Relaxed surfaces of CdPt3 (Pm-3m)

Miller indices refer to the conventional cell with roughly a = 4.0 Å. A slab's termination, or an adsorbate's site, needn't be the most stable one. Unless it was free, the lattice is the bulk crystal's, which may come from another functional.

A (111) slab (7 Cd and 21 Pt atoms), relaxed in r2SCAN:
28
Lattice="5.6621 0 0 2.831 4.9035 0 0 0 28.2491" pbc="T T F"
Cd 0 0 6.968
Pt 2.831 0.003 7.266
Pt 1.418 2.45 7.266
Pt 4.244 2.45 7.266
Pt 1.395 0.805 9.524
Pt 4.267 0.805 9.524
Pt 2.831 3.293 9.524
Cd 5.662 3.269 9.527
Cd 2.831 1.634 11.812
Pt 5.662 1.632 11.821
Pt 4.244 4.087 11.821
Pt 7.08 4.087 11.821
Cd 0 0 14.125
Pt 2.831 0 14.125
Pt 1.416 2.452 14.125
Pt 4.247 2.452 14.125
Pt 1.413 0.816 16.428
Pt 4.249 0.816 16.428
Pt 2.831 3.271 16.428
Cd 5.662 3.269 16.437
Cd 2.831 1.634 18.722
Pt 5.662 1.611 18.725
Pt 4.226 4.098 18.725
Pt 7.098 4.098 18.725
Pt 4.249 2.453 20.983
Pt 7.075 2.453 20.983
Pt 5.662 4.901 20.983
Cd 0 0 21.281

A (110) slab (12 Cd and 36 Pt atoms), relaxed in r2SCAN:
48
Lattice="5.6621 0 0 0 8.0074 0 0 0 31.3662" pbc="T T F"
Pt 1.439 6.006 7.536
Pt 4.223 6.006 7.536
Cd 0 0.214 8.319
Cd 0 3.789 8.319
Pt 2.831 0.048 8.671
Pt 2.831 3.956 8.671
Pt 1.408 2.002 9.913
Pt 4.254 2.002 9.913
Pt 1.377 6.006 10.147
Pt 4.285 6.006 10.147
Pt 0 0.043 11.391
Cd 2.831 0.036 11.448
Pt 0 3.961 11.391
Cd 2.831 3.968 11.448
Pt 1.406 2.002 12.843
Pt 4.256 2.002 12.843
Pt 1.414 6.006 12.861
Pt 4.249 6.006 12.861
Cd 0 0.008 14.256
Pt 2.831 0.015 14.272
Cd 0 3.996 14.256
Pt 2.831 3.988 14.272
Pt 1.415 2.002 15.7
Pt 4.247 2.002 15.7
Pt 1.416 6.006 15.666
Pt 4.246 6.006 15.666
Pt 0 4.019 17.095
Cd 2.831 4.011 17.11
Pt 0 7.992 17.095
Cd 2.831 8 17.11
Pt 1.417 2.002 18.505
Pt 4.245 2.002 18.505
Pt 1.425 6.006 18.523
Pt 4.237 6.006 18.523
Cd 0 4.04 19.918
Cd 0 7.971 19.918
Pt 2.831 4.046 19.975
Pt 2.831 7.965 19.975
Pt 1.454 2.002 21.219
Pt 4.208 2.002 21.219
Pt 1.423 6.006 21.453
Pt 4.239 6.006 21.453
Pt 0 4.051 22.695
Pt 0 7.96 22.695
Cd 2.831 4.218 23.047
Cd 2.831 7.793 23.047
Pt 1.392 2.002 23.83
Pt 4.27 2.002 23.83

A (221) slab (16 Cd and 48 Pt atoms), relaxed in r2SCAN:
64
Lattice="5.6621 0 0 0 16.9862 0 0 0 25.0565" pbc="T T F"
Pt 1.375 1.139 7.443
Pt 4.287 1.139 7.443
Cd 2.831 15.785 7.57
Cd 0 7.623 7.758
Pt 0 15.835 7.95
Pt 2.831 7.493 8.073
Pt 1.368 5.291 8.636
Pt 4.294 5.291 8.636
Pt 1.424 13.624 8.632
Pt 4.238 13.624 8.632
Cd 0 11.247 8.851
Cd 2.831 2.945 8.951
Pt 0 2.931 9.11
Pt 2.831 11.346 9.234
Pt 1.396 9.036 9.792
Pt 4.266 9.036 9.792
Pt 1.438 0.458 9.944
Pt 4.224 0.458 9.944
Cd 2.831 6.632 10.636
Pt 0 6.686 10.601
Cd 0 15.059 10.58
Pt 2.831 15.103 10.561
Pt 1.42 4.244 11.207
Pt 4.242 4.244 11.207
Pt 1.405 12.712 11.231
Pt 4.257 12.712 11.231
Cd 0 1.916 11.83
Pt 2.831 1.938 11.804
Pt 0 10.406 11.79
Cd 2.831 10.355 11.848
Pt 1.406 8.031 12.548
Pt 4.256 8.031 12.548
Pt 1.406 16.505 12.509
Pt 4.256 16.505 12.509
Cd 0 5.633 13.226
Cd 2.831 14.18 13.209
Pt 2.831 5.611 13.253
Pt 0 14.129 13.267
Pt 1.42 3.305 13.849
Pt 4.242 3.305 13.849
Pt 1.405 11.824 13.825
Pt 4.257 11.824 13.825
Cd 2.831 0.918 14.421
Pt 0 0.864 14.455
Pt 2.831 9.433 14.496
Cd 0 9.476 14.476
Pt 1.438 7.092 15.113
Pt 4.224 7.092 15.113
Pt 1.396 15.5 15.264
Pt 4.266 15.5 15.264
Pt 2.831 13.189 15.822
Pt 0 4.618 15.947
Cd 2.831 4.604 16.105
Cd 0 13.288 16.205
Pt 1.368 2.258 16.421
Pt 4.294 2.258 16.421
Pt 1.424 10.911 16.425
Pt 4.238 10.911 16.425
Pt 2.831 0.056 16.984
Pt 0 8.7 17.106
Cd 0 16.913 17.299
Cd 2.831 8.751 17.487
Pt 1.375 6.411 17.613
Pt 4.287 6.411 17.613

A (211) slab (14 Cd and 42 Pt atoms), relaxed in r2SCAN:
56
Lattice="5.6621 0 0 0 13.8691 0 0 0 25.8215" pbc="T T F"
Pt 1.422 0.129 7.456
Pt 4.24 0.129 7.456
Cd 0 2.476 7.735
Cd 0 9.233 7.953
Pt 2.831 2.362 8.143
Pt 2.831 9.512 8.21
Pt 1.37 11.623 8.835
Pt 4.293 11.623 8.835
Pt 1.409 4.582 8.87
Pt 4.253 4.582 8.87
Cd 2.831 6.947 9.171
Pt 0 6.881 9.601
Pt 0 0.026 9.759
Cd 2.831 13.854 9.774
Pt 1.394 2.306 10.515
Pt 4.268 2.306 10.515
Pt 1.395 9.183 10.464
Pt 4.267 9.183 10.464
Cd 0 4.641 11.266
Pt 2.831 4.66 11.277
Cd 0 11.517 11.306
Pt 2.831 11.512 11.317
Pt 1.441 6.94 12.042
Pt 4.222 6.94 12.042
Pt 1.413 13.843 12.142
Pt 4.249 13.843 12.142
Pt 0 2.312 12.911
Cd 2.831 2.312 12.911
Pt 0 9.246 12.911
Cd 2.831 9.246 12.911
Pt 1.413 4.649 13.68
Pt 4.249 4.649 13.68
Pt 1.441 11.552 13.779
Pt 4.222 11.552 13.779
Cd 0 6.975 14.516
Pt 2.831 6.98 14.504
Pt 2.831 13.832 14.545
Cd 0 13.851 14.556
Pt 1.394 2.317 15.306
Pt 4.268 2.317 15.306
Pt 1.395 9.31 15.358
Pt 4.267 9.31 15.358
Cd 2.831 4.638 16.047
Pt 0 4.597 16.063
Pt 0 11.611 16.221
Cd 2.831 11.545 16.65
Pt 1.409 0.041 16.952
Pt 4.253 0.041 16.952
Pt 1.37 6.869 16.986
Pt 4.293 6.869 16.986
Pt 2.831 8.98 17.611
Pt 2.831 2.261 17.678
Cd 0 9.26 17.868
Cd 0 2.147 18.086
Pt 1.422 4.494 18.365
Pt 4.24 4.494 18.365
